Relaxed structures from a DFT study of the Ga vacancy at the Ga core of the 30° Shockley partial in GaAs (F-43m)

They can include metastable forms and reference structures, such as a clean host or a free molecule. Learned potentials proposed many of the starting structures, and made any amorphous part.

The defect in the perfect supercell (As288Ga287, charge +2), relaxed in r2SCAN:
575
Lattice="20.8284 -19.6372 0 20.8284 19.6372 0 0 0 16.0337" pbc="T T T"
As 20.83 -17.176 0.002
Ga 23.146 -16.359 0
As 16.198 -13.91 0.002
Ga 18.512 -13.09 0.001
As 11.572 -10.64 0
As 18.512 -10.635 0
Ga 13.885 -9.819 0
Ga 20.825 -9.816 0
As 13.887 -7.363 -0.001
As 20.829 -7.36 0
As 27.777 -7.358 0.006
Ga 9.261 -6.545 0
Ga 16.2 -6.542 0
Ga 23.143 -6.543 0.003
As 9.261 -4.088 -0.001
As 23.14 -4.087 0.003
As 30.058 -4.069 0.035
As 37.039 -4.067 0.036
Ga 4.637 -3.269 0.002
Ga 25.452 -3.27 0.01
As 4.632 -0.814 0.001
As 25.454 -0.816 0.005
As 32.398 -0.816 0.022
As 39.346 -0.808 0.01
Ga 0.006 0.008 0.005
Ga 6.947 0.005 -0.001
Ga 27.767 0 0.012
Ga 34.712 0 0.019
As 27.77 2.453 0.005
As 34.713 2.452 0.007
Ga 30.087 3.262 0.007
Ga 37.026 3.273 0.006
As 30.087 5.718 0.002
Ga 25.457 6.543 -0.001
Ga 32.4 6.541 0.003
Ga 27.775 9.814 0.001
As 13.825 12.326 0.04
As 20.828 12.274 0.001
As 27.775 12.271 0
Ga 16.173 13.135 0.004
As 23.149 15.55 0.004
Ga 18.532 16.381 0.016
Ga 30.076 -6.51 0.07
Ga 32.359 -3.261 0.099
As 15.025 9.035 1.93
Ga 19.672 -16.36 2.008
As 19.671 -13.905 2.005
As 26.612 -13.906 2.001
Ga 15.041 -13.091 2.007
Ga 21.985 -13.088 2.003
As 15.042 -10.636 2.005
As 21.985 -10.632 2.002
As 28.924 -10.634 2.001
Ga 10.415 -9.822 2.006
Ga 17.355 -9.816 2.004
Ga 24.299 -9.816 2.003
As 10.416 -7.365 2.004
As 17.358 -7.36 2.004
As 24.302 -7.36 2.007
As 31.224 -7.364 2.047
Ga 12.73 -6.544 2.004
Ga 19.672 -6.54 2.006
Ga 26.613 -6.541 2.018
As 5.79 -4.09 2.005
As 12.729 -4.087 2.002
As 19.67 -4.084 2.003
As 26.604 -4.087 2.02
Ga 8.104 -3.271 2.004
Ga 15.042 -3.266 2.001
Ga 21.984 -3.269 2.008
Ga 28.908 -3.26 2.045
Ga 35.87 -3.254 2.041
As 1.16 -0.814 2.008
As 8.102 -0.814 2.002
As 15.041 -0.808 1.995
As 21.984 -0.814 2.003
As 28.923 -0.811 2.023
As 35.872 -0.807 2.022
Ga 3.475 0.003 2.006
Ga 10.415 0.005 2
Ga 17.349 0.021 1.987
Ga 24.298 0.001 2.011
Ga 31.237 0 2.034
Ga 38.188 0.008 2.017
As 3.472 2.459 2.003
As 10.414 2.462 1.997
As 17.344 2.484 1.968
As 24.299 2.456 2.004
As 31.243 2.451 2.017
As 38.186 2.46 2.01
Ga 5.786 3.276 2.002
Ga 12.726 3.282 1.993
Ga 19.664 3.281 1.99
Ga 26.614 3.27 2.011
Ga 33.556 3.271 2.014
As 12.725 5.738 1.986
As 19.662 5.737 1.979
As 26.614 5.725 2.004
As 33.556 5.725 2.008
Ga 8.097 6.547 2
Ga 21.979 6.547 1.991
Ga 28.932 6.534 2.01
Ga 15.033 6.57 1.958
As 21.977 9.004 1.984
As 28.931 8.992 2.005
Ga 10.407 9.815 2.002
Ga 17.346 9.819 1.975
Ga 24.296 9.817 1.995
As 17.335 12.276 1.989
As 24.3 12.273 2.001
Ga 19.659 13.099 1.996
Ga 26.617 13.091 2.003
As 19.676 15.551 2.014
Ga 21.993 16.369 2.009
Ga 33.507 -6.504 2.075
As 33.553 -4.066 2.07
As 20.828 -17.179 4.011
Ga 23.142 -16.362 4.009
As 16.199 -13.908 4.011
As 23.14 -13.907 4.007
Ga 18.512 -13.089 4.01
Ga 25.453 -13.091 4.006
As 11.572 -10.64 4.01
As 18.512 -10.634 4.008
As 25.453 -10.635 4.007
Ga 13.885 -9.819 4.01
Ga 20.825 -9.815 4.007
Ga 27.767 -9.82 4.01
As 13.887 -7.362 4.008
As 20.831 -7.359 4.01
As 27.763 -7.364 4.025
Ga 9.258 -6.547 4.008
Ga 16.2 -6.541 4.008
Ga 23.146 -6.542 4.016
As 9.259 -4.09 4.007
As 16.198 -4.084 4.005
As 23.14 -4.087 4.015
As 30.08 -4.089 4.038
As 37.032 -4.089 4.026
Ga 4.633 -3.272 4.01
Ga 11.572 -3.271 4.006
Ga 18.509 -3.26 4.004
Ga 25.453 -3.271 4.028
As 4.63 -0.816 4.009
As 11.571 -0.815 4.003
As 18.506 -0.801 3.996
As 25.456 -0.817 4.018
As 32.399 -0.816 4.04
As 39.344 -0.814 4.016
Ga 0.003 0.004 4.013
Ga 6.944 0.001 4.007
Ga 13.884 0.006 4.001
Ga 20.823 0.006 4.005
Ga 27.769 0.001 4.031
Ga 34.712 0.005 4.03
As 6.942 2.457 4.005
As 13.883 2.462 3.995
As 20.822 2.462 3.996
As 27.77 2.454 4.019
As 34.713 2.456 4.019
Ga 9.255 3.274 4.003
Ga 16.195 3.281 3.982
Ga 23.138 3.275 4.005
Ga 30.089 3.255 4.031
Ga 37.027 3.275 4.016
As 9.254 5.73 4.001
As 16.194 5.737 3.962
As 23.138 5.731 3.998
As 30.089 5.714 4.018
Ga 11.568 6.544 3.995
Ga 18.509 6.547 3.985
Ga 25.454 6.544 4.006
Ga 32.4 6.54 4.015
As 11.565 9 3.998
As 18.512 9.004 3.977
As 25.454 9 4.001
Ga 13.874 9.818 3.955
Ga 20.826 9.819 3.99
Ga 27.771 9.813 4.007
As 13.885 12.271 4.023
As 20.823 12.275 3.995
As 27.772 12.27 4.007
Ga 16.194 13.096 4.005
Ga 23.14 13.094 4.002
As 23.146 15.548 4.011
Ga 18.517 16.371 4.017
Ga 30.068 -6.542 4.051
Ga 32.387 -3.263 4.076
As 15.05 8.979 5.932
Ga 19.669 -16.363 6.015
As 19.668 -13.909 6.013
As 26.61 -13.909 6.008
Ga 15.04 -13.094 6.017
Ga 21.981 -13.09 6.012
As 15.042 -10.638 6.014
As 21.979 -10.634 6.011
As 28.924 -10.639 6.008
Ga 10.414 -9.821 6.014
Ga 17.355 -9.817 6.013
Ga 24.291 -9.818 6.011
As 10.415 -7.365 6.013
As 17.358 -7.361 6.013
As 24.304 -7.362 6.022
As 31.243 -7.375 6.034
Ga 33.55 -6.556 6.044
Ga 12.729 -6.544 6.013
Ga 19.671 -6.539 6.014
Ga 26.619 -6.546 6.037
As 5.788 -4.091 6.013
As 12.729 -4.088 6.011
As 19.666 -4.082 6.011
As 26.618 -4.092 6.031
Ga 8.102 -3.273 6.012
Ga 15.041 -3.267 6.01
Ga 21.98 -3.269 6.017
Ga 28.933 -3.277 6.048
Ga 35.87 -3.274 6.029
As 1.158 -0.816 6.016
As 8.1 -0.817 6.011
As 15.04 -0.811 6.007
As 21.98 -0.813 6.011
As 28.93 -0.825 6.036
As 35.871 -0.821 6.028
Ga 3.473 0.001 6.014
Ga 10.414 0.001 6.009
Ga 17.352 0.012 6.004
Ga 24.294 0.002 6.019
Ga 38.183 0.001 6.02
As 31.249 2.425 6.04
As 3.47 2.456 6.012
As 10.412 2.456 6.005
As 17.349 2.47 5.995
As 24.295 2.458 6.011
As 38.184 2.454 6.018
Ga 5.784 3.272 6.011
Ga 12.725 3.274 6.002
Ga 19.666 3.276 6.001
Ga 26.61 3.273 6.02
Ga 33.554 3.265 6.027
As 12.724 5.728 5.997
As 19.667 5.732 5.992
As 26.612 5.728 6.012
As 33.556 5.721 6.019
Ga 8.094 6.543 6.007
Ga 15.041 6.532 5.973
Ga 21.982 6.546 6.002
Ga 28.928 6.538 6.018
As 21.984 9.002 5.996
As 28.928 8.995 6.013
Ga 10.412 9.806 6.015
Ga 17.355 9.811 5.981
Ga 24.299 9.817 6.006
As 17.363 12.267 5.995
As 24.298 12.273 6.006
Ga 19.672 13.094 6.001
Ga 26.615 13.09 6.011
As 19.675 15.547 6.016
Ga 21.99 16.367 6.015
As 33.564 -4.109 6.06
Ga 31.253 -0.039 6.066
Ga 13.914 9.787 7.93
As 20.826 -17.183 8.019
Ga 23.14 -16.365 8.017
As 16.197 -13.916 8.021
As 23.138 -13.909 8.015
Ga 18.51 -13.093 8.019
Ga 25.451 -13.093 8.013
As 11.571 -10.64 8.018
As 18.511 -10.637 8.017
As 25.445 -10.637 8.011
Ga 13.884 -9.819 8.018
Ga 20.824 -9.817 8.017
Ga 27.755 -9.823 8.007
As 13.886 -7.363 8.017
As 20.829 -7.36 8.019
As 27.793 -7.369 8.037
Ga 9.258 -6.545 8.017
Ga 16.199 -6.543 8.017
Ga 23.145 -6.544 8.025
As 9.259 -4.089 8.016
As 16.198 -4.086 8.015
As 23.14 -4.088 8.021
As 37.031 -4.098 8.026
Ga 4.633 -3.272 8.018
Ga 11.572 -3.269 8.016
Ga 18.509 -3.264 8.016
Ga 25.453 -3.272 8.03
As 4.63 -0.817 8.017
As 11.571 -0.813 8.014
As 18.508 -0.807 8.011
As 25.454 -0.817 8.024
As 39.342 -0.82 8.021
Ga 0.001 0.001 8.02
Ga 6.944 0.001 8.015
Ga 13.884 0.007 8.012
Ga 20.823 0.005 8.014
Ga 27.767 -0.002 8.034
Ga 34.706 -0.019 8.036
As 34.711 2.438 8.028
As 6.942 2.456 8.014
As 13.883 2.464 8.007
As 20.823 2.461 8.008
As 27.769 2.452 8.024
Ga 9.255 3.273 8.01
Ga 16.194 3.287 8.004
Ga 23.137 3.275 8.014
Ga 30.087 3.259 8.033
Ga 37.023 3.265 8.024
As 9.254 5.728 8.007
As 16.192 5.745 7.994
As 23.139 5.731 8.008
As 30.086 5.717 8.023
Ga 18.51 6.544 7.997
Ga 25.454 6.545 8.015
Ga 32.398 6.541 8.023
Ga 11.565 6.554 7.998
As 11.575 9.004 8.012
As 18.517 9 7.987
As 25.456 9.001 8.012
Ga 20.831 9.813 8.003
Ga 27.772 9.816 8.017
As 13.895 12.228 8.025
As 20.835 12.27 8
As 27.771 12.272 8.015
Ga 16.176 13.091 7.975
Ga 23.151 13.094 8.014
As 23.145 15.548 8.018
Ga 18.514 16.366 8.017
Ga 30.119 -6.559 8.056
As 30.098 -4.111 8.052
Ga 32.445 -3.397 8.129
As 32.42 -0.907 8.071
Ga 19.665 -16.37 10.023
As 19.667 -13.914 10.022
As 26.606 -13.914 10.017
Ga 15.04 -13.096 10.024
Ga 21.981 -13.093 10.021
As 28.893 -10.654 10.006
As 15.041 -10.64 10.022
As 21.982 -10.636 10.021
Ga 10.414 -9.82 10.022
Ga 17.354 -9.819 10.022
Ga 24.296 -9.818 10.021
Ga 31.188 -9.84 10.013
As 10.415 -7.364 10.021
As 17.356 -7.362 10.021
As 24.311 -7.363 10.029
Ga 12.729 -6.544 10.021
Ga 19.669 -6.542 10.022
Ga 26.629 -6.548 10.035
As 5.79 -4.089 10.021
As 12.729 -4.087 10.02
As 19.667 -4.085 10.02
As 26.613 -4.093 10.033
Ga 8.104 -3.269 10.021
Ga 15.042 -3.267 10.02
Ga 21.981 -3.269 10.024
Ga 28.925 -3.279 10.039
Ga 35.823 -3.316 10.014
As 35.861 -0.855 10.034
As 1.158 -0.816 10.024
As 8.102 -0.813 10.02
As 15.041 -0.81 10.016
As 21.981 -0.814 10.019
As 28.929 -0.826 10.035
Ga 3.474 0 10.023
Ga 10.416 0.007 10.018
Ga 17.352 0.013 10.017
Ga 24.294 0.002 10.025
Ga 31.252 -0.034 10.043
Ga 38.174 -0.018 10.023
As 31.247 2.427 10.035
As 38.178 2.44 10.026
As 3.469 2.454 10.021
As 10.414 2.464 10.015
As 17.35 2.472 10.011
As 24.296 2.457 10.019
Ga 5.783 3.27 10.019
Ga 12.725 3.284 10.011
Ga 19.667 3.277 10.013
Ga 26.61 3.272 10.025
Ga 33.554 3.262 10.03
As 12.724 5.742 10.002
As 19.668 5.733 10.005
As 26.612 5.727 10.02
As 33.555 5.719 10.026
Ga 8.089 6.534 10.011
Ga 21.983 6.545 10.013
Ga 28.928 6.54 10.025
Ga 15.029 6.567 10.001
As 15.025 9.028 9.968
As 21.985 9.002 10.01
As 28.929 8.997 10.021
Ga 17.348 9.776 9.994
Ga 24.301 9.818 10.017
As 17.374 12.243 9.957
As 24.302 12.274 10.019
Ga 19.706 13.099 10.01
Ga 26.619 13.092 10.021
As 19.674 15.549 10.022
Ga 21.995 16.368 10.024
As 31.303 -7.4 10.055
As 33.617 -4.377 10.131
Ga 33.765 -7.013 10.292
Ga 13.764 10.286 11.708
As 20.826 -17.182 12.028
Ga 23.142 -16.363 12.026
As 16.197 -13.917 12.027
As 23.14 -13.908 12.024
Ga 18.51 -13.094 12.027
Ga 25.455 -13.09 12.023
As 11.571 -10.64 12.026
As 18.511 -10.638 12.025
As 25.454 -10.634 12.025
Ga 13.884 -9.819 12.026
Ga 20.824 -9.818 12.025
Ga 27.767 -9.82 12.02
As 13.886 -7.363 12.025
As 20.829 -7.361 12.025
As 27.799 -7.366 12.044
Ga 9.26 -6.544 12.026
Ga 16.199 -6.543 12.025
Ga 23.143 -6.544 12.028
Ga 30.119 -6.545 12.018
As 9.26 -4.088 12.025
As 16.198 -4.086 12.023
As 23.14 -4.089 12.028
As 30.089 -4.097 12.043
As 37.012 -4.059 12.039
Ga 4.639 -3.267 12.027
Ga 11.574 -3.268 12.024
Ga 18.51 -3.265 12.024
Ga 25.451 -3.271 12.033
Ga 32.423 -3.348 12.014
As 32.412 -0.878 12.047
As 4.635 -0.811 12.026
As 11.573 -0.81 12.022
As 18.51 -0.808 12.02
As 25.453 -0.817 12.029
As 39.339 -0.813 12.032
Ga 0.005 0.002 12.03
Ga 6.95 0.01 12.025
Ga 13.885 0.01 12.02
Ga 20.824 0.005 12.023
Ga 27.766 -0.001 12.033
Ga 34.707 -0.016 12.031
As 34.712 2.439 12.033
As 6.951 2.468 12.022
As 13.883 2.469 12.014
As 20.825 2.46 12.017
As 27.769 2.452 12.03
Ga 9.266 3.295 12.02
Ga 16.191 3.297 12.015
Ga 23.139 3.274 12.023
Ga 30.086 3.26 12.032
Ga 37.024 3.265 12.03
As 23.141 5.73 12.018
As 30.087 5.717 12.028
As 9.271 5.758 12.013
As 16.189 5.762 12.001
Ga 18.511 6.55 12.008
Ga 25.456 6.545 12.024
Ga 32.398 6.541 12.028
Ga 11.59 6.59 12.005
As 18.512 9.006 12.006
As 25.458 9.001 12.022
As 11.598 9.065 11.985
Ga 20.829 9.815 12.015
Ga 27.773 9.816 12.025
As 20.833 12.273 12.022
As 27.774 12.273 12.025
Ga 23.153 13.097 12.025
Ga 16.579 13.213 12
As 23.15 15.551 12.027
Ga 18.545 16.378 12.036
As 14.931 9.206 13.81
As 33.645 -6.575 13.926
Ga 14.998 6.687 13.942
Ga 19.667 -16.368 14.033
As 19.667 -13.912 14.03
As 26.624 -13.894 14.024
Ga 15.04 -13.095 14.031
Ga 21.982 -13.091 14.029
As 15.041 -10.639 14.03
As 21.982 -10.635 14.029
As 28.945 -10.606 14.022
Ga 10.415 -9.82 14.03
Ga 17.354 -9.818 14.03
Ga 24.295 -9.817 14.029
As 10.416 -7.364 14.029
As 17.357 -7.362 14.028
As 24.304 -7.362 14.032
Ga 12.73 -6.544 14.029
Ga 19.67 -6.542 14.029
Ga 26.617 -6.542 14.036
As 5.792 -4.088 14.031
As 12.73 -4.087 14.028
As 19.669 -4.086 14.028
As 26.611 -4.089 14.038
Ga 8.106 -3.267 14.029
Ga 15.042 -3.267 14.027
Ga 21.982 -3.27 14.031
Ga 28.921 -3.27 14.04
As 1.163 -0.81 14.033
As 8.105 -0.81 14.028
As 15.042 -0.809 14.023
As 21.983 -0.814 14.028
As 28.924 -0.82 14.04
As 35.855 -0.835 14.042
Ga 3.48 0.008 14.031
Ga 10.419 0.013 14.025
Ga 17.352 0.013 14.023
Ga 24.296 0.001 14.033
Ga 31.242 -0.023 14.038
Ga 38.178 -0.009 14.042
As 31.245 2.436 14.035
As 38.179 2.446 14.035
As 3.477 2.464 14.029
As 10.419 2.472 14.022
As 17.352 2.473 14.014
As 24.298 2.456 14.028
Ga 5.793 3.284 14.026
Ga 12.732 3.298 14.015
Ga 19.669 3.28 14.02
Ga 26.612 3.271 14.033
Ga 33.554 3.265 14.035
As 19.667 5.735 14.014
As 26.614 5.726 14.028
As 33.556 5.721 14.032
As 12.726 5.764 14.008
Ga 21.983 6.545 14.021
Ga 28.93 6.539 14.032
Ga 8.112 6.565 14.02
As 21.986 9.002 14.018
As 28.93 8.996 14.029
Ga 10.447 9.826 14.007
Ga 17.302 9.8 13.987
Ga 24.302 9.818 14.026
As 24.303 12.275 14.029
Ga 19.701 13.11 14.031
Ga 26.62 13.093 14.03
As 19.682 15.558 14.042
Ga 22.003 16.375 14.034
As 31.267 -7.318 14.091
As 33.519 -4.102 14.121
Ga 35.866 -3.291 14.082
As 17.357 12.263 14.06
Ga 13.876 9.838 15.933
As 23.145 -13.904 16.032
Ga 25.459 -13.086 16.03
As 25.46 -10.63 16.03
Ga 27.774 -9.814 16.032
As 16.199 -4.086 16.031
Ga 11.574 -3.266 16.032
Ga 18.512 -3.266 16.032
As 11.573 -0.808 16.028
As 18.512 -0.809 16.025
Ga 13.886 0.014 16.025
Ga 20.826 0.004 16.031
As 6.945 2.462 16.03
As 13.882 2.474 16.018
As 20.826 2.46 16.024
Ga 9.258 3.281 16.027
Ga 16.182 3.326 15.995
Ga 23.141 3.273 16.032
As 9.256 5.738 16.026
As 23.142 5.729 16.026
As 16.166 5.803 15.957
Ga 11.567 6.556 16.019
Ga 18.498 6.557 16.009
As 11.569 9.014 16.023
As 18.489 9.014 15.995
As 25.458 8.999 16.029
Ga 20.814 9.817 16.011
Ga 23.149 13.096 16.031
